Relaxed surfaces of Cd2In2Te5 (C2)

Miller indices refer to the conventional cell with roughly a = 14.1 Å, b = 6.3 Å, c = 10.0 Å, beta = 135.0°. A slab's termination, or an adsorbate's site, needn't be the most stable one. Unless it was free, the lattice is the bulk crystal's, which may come from another functional.

A (40-3) slab with O added as an adsorbate (6 Cd, 6 In, 1 O and 15 Te atoms), relaxed in r2SCAN+rVV10 with the first 17 atoms held:
28
Lattice="6.3032 0 0 3.1516 15.8246 0 0 0 23.1931" pbc="T T F"
Te 1.745 8.438 5.857
Te 7.938 13.075 5.94
In 2.751 10.795 6.787
Te 4.696 1.654 6.967
Cd 9.145 15.021 7.396
Te 4.637 6.019 7.475
In 6.271 8.227 7.944
Cd 6.083 3.756 8.197
Te 4.981 10.69 8.48
Te 5.01 14.709 9.11
In 3.244 1.323 9.333
Cd 3.336 5.771 9.938
Te 1.671 3.478 10.156
Te 7.847 7.981 10.347
Te 7.973 12.491 10.525
Cd 3.332 10.194 10.76
In 3.241 14.648 11.342
Te 4.988 1.243 11.575
Te 4.963 5.205 12.211
In 6.261 7.655 12.74
Cd 6.346 12.08 12.718
O 4.541 15.116 12.868
Te 4.676 9.891 13.192
Cd 2.863 0.985 13.313
In 2.725 5.102 13.906
Te 5.337 14.062 14.39
Te 1.594 2.847 14.803
Te 1.728 7.464 14.833

A (40-3) slab with S added as an adsorbate (6 Cd, 6 In, 1 S and 15 Te atoms), relaxed in r2SCAN+rVV10 with the first 17 atoms held:
28
Lattice="6.3032 0 0 3.1516 15.8246 0 0 0 23.1931" pbc="T T F"
Te 1.745 8.438 5.857
Te 7.938 13.075 5.94
In 2.751 10.795 6.787
Te 4.696 1.654 6.967
Cd 9.145 15.021 7.396
Te 4.637 6.019 7.475
In 6.271 8.227 7.944
Cd 6.083 3.756 8.197
Te 4.981 10.69 8.48
Te 5.01 14.709 9.11
In 3.244 1.323 9.333
Cd 3.336 5.771 9.938
Te 1.671 3.478 10.156
Te 7.847 7.981 10.347
Te 7.973 12.491 10.525
Cd 3.332 10.194 10.76
In 3.241 14.648 11.342
Te 5.02 1.268 11.552
Te 4.994 5.225 12.169
Cd 6.09 12.221 12.512
In 6.324 7.654 12.776
Te 4.697 9.905 13.205
Cd 2.973 0.905 13.385
Te 4.689 14.345 13.728
S 1.379 2.946 13.779
In 2.89 4.984 13.986
Te 1.662 7.224 14.945
Te 3.023 2.708 15.695

A (40-3) slab with S added as an adsorbate (6 Cd, 6 In, 1 S and 15 Te atoms), relaxed in r2SCAN+rVV10 with the first 17 atoms held:
28
Lattice="6.3032 0 0 3.1516 15.8246 0 0 0 23.1931" pbc="T T F"
Te 1.745 8.438 5.857
Te 7.938 13.075 5.94
In 2.751 10.795 6.787
Te 4.696 1.654 6.967
Cd 9.145 15.021 7.396
Te 4.637 6.019 7.475
In 6.271 8.227 7.944
Cd 6.083 3.756 8.197
Te 4.981 10.69 8.48
Te 5.01 14.709 9.11
In 3.244 1.323 9.333
Cd 3.336 5.771 9.938
Te 1.671 3.478 10.156
Te 7.847 7.981 10.347
Te 7.973 12.491 10.525
Cd 3.332 10.194 10.76
In 3.241 14.648 11.342
Te 4.994 1.259 11.599
Te 4.975 5.316 12.211
Cd 6.094 12.193 12.493
In 6.332 7.726 12.764
Cd 2.708 0.932 13.157
Te 4.661 9.929 13.206
Te 4.67 14.28 13.711
In 3.063 5.387 14.237
Te 1.385 3.004 14.417
Te 1.645 7.584 14.971
S 3.338 3.551 15.824

A (40-3) slab with S added as an adsorbate (6 Cd, 6 In, 1 S and 15 Te atoms), relaxed in r2SCAN+rVV10 with the first 17 atoms held:
28
Lattice="6.3032 0 0 3.1516 15.8246 0 0 0 23.1931" pbc="T T F"
Te 1.745 8.438 5.857
Te 7.938 13.075 5.94
In 2.751 10.795 6.787
Te 4.696 1.654 6.967
Cd 9.145 15.021 7.396
Te 4.637 6.019 7.475
In 6.271 8.227 7.944
Cd 6.083 3.756 8.197
Te 4.981 10.69 8.48
Te 5.01 14.709 9.11
In 3.244 1.323 9.333
Cd 3.336 5.771 9.938
Te 1.671 3.478 10.156
Te 7.847 7.981 10.347
Te 7.973 12.491 10.525
Cd 3.332 10.194 10.76
In 3.241 14.648 11.342
Te 5.068 1.297 11.488
Te 4.988 5.278 12.208
Cd 6.403 12.132 12.733
In 6.263 7.746 12.766
Te 4.686 10.019 13.236
Cd 3.252 0.807 13.509
In 2.723 5.019 13.857
Te 3.835 14.166 14.041
S 6.267 14.18 14.276
Te 1.689 2.676 14.691
Te 1.747 7.383 14.823

A (40-3) slab with S added as an adsorbate (6 Cd, 6 In, 1 S and 15 Te atoms), relaxed in r2SCAN+rVV10 with the first 17 atoms held:
28
Lattice="6.3032 0 0 3.1516 15.8246 0 0 0 23.1931" pbc="T T F"
Te 1.745 8.438 5.857
Te 7.938 13.075 5.94
In 2.751 10.795 6.787
Te 4.696 1.654 6.967
Cd 9.145 15.021 7.396
Te 4.637 6.019 7.475
In 6.271 8.227 7.944
Cd 6.083 3.756 8.197
Te 4.981 10.69 8.48
Te 5.01 14.709 9.11
In 3.244 1.323 9.333
Cd 3.336 5.771 9.938
Te 1.671 3.478 10.156
Te 7.847 7.981 10.347
Te 7.973 12.491 10.525
Cd 3.332 10.194 10.76
In 3.241 14.648 11.342
Te 5.007 1.249 11.548
Te 4.969 5.28 12.281
Cd 6.079 12.219 12.48
In 6.251 7.769 12.753
Te 4.628 9.97 13.217
Cd 3.237 0.598 13.588
Te 4.636 14.271 13.734
In 2.611 5.295 13.809
Te 1.353 2.969 14.529
Te 1.722 7.647 14.846
S 3.378 2.095 15.535

A (40-3) slab (6 Cd, 6 In and 15 Te atoms), relaxed in r2SCAN+rVV10 with the first 17 atoms held:
27
Lattice="6.3032 0 0 3.1516 15.8246 0 0 0 23.1931" pbc="T T F"
Te 1.745 8.438 5.857
Te 7.938 13.075 5.94
In 2.751 10.795 6.787
Te 4.696 1.654 6.967
Cd 9.145 15.021 7.396
Te 4.637 6.019 7.475
In 6.271 8.227 7.944
Cd 6.083 3.756 8.197
Te 4.981 10.69 8.48
Te 5.01 14.709 9.11
In 3.244 1.323 9.333
Cd 3.336 5.771 9.938
Te 1.671 3.478 10.156
Te 7.847 7.981 10.347
Te 7.973 12.491 10.525
Cd 3.332 10.194 10.76
In 3.241 14.648 11.342
Te 5.007 1.261 11.569
Te 4.978 5.279 12.219
Cd 6.088 12.217 12.489
In 6.274 7.737 12.752
Te 4.651 9.954 13.214
Cd 2.843 0.942 13.285
Te 4.683 14.312 13.709
In 2.747 5.169 13.912
Te 1.656 2.88 14.764
Te 1.72 7.512 14.857
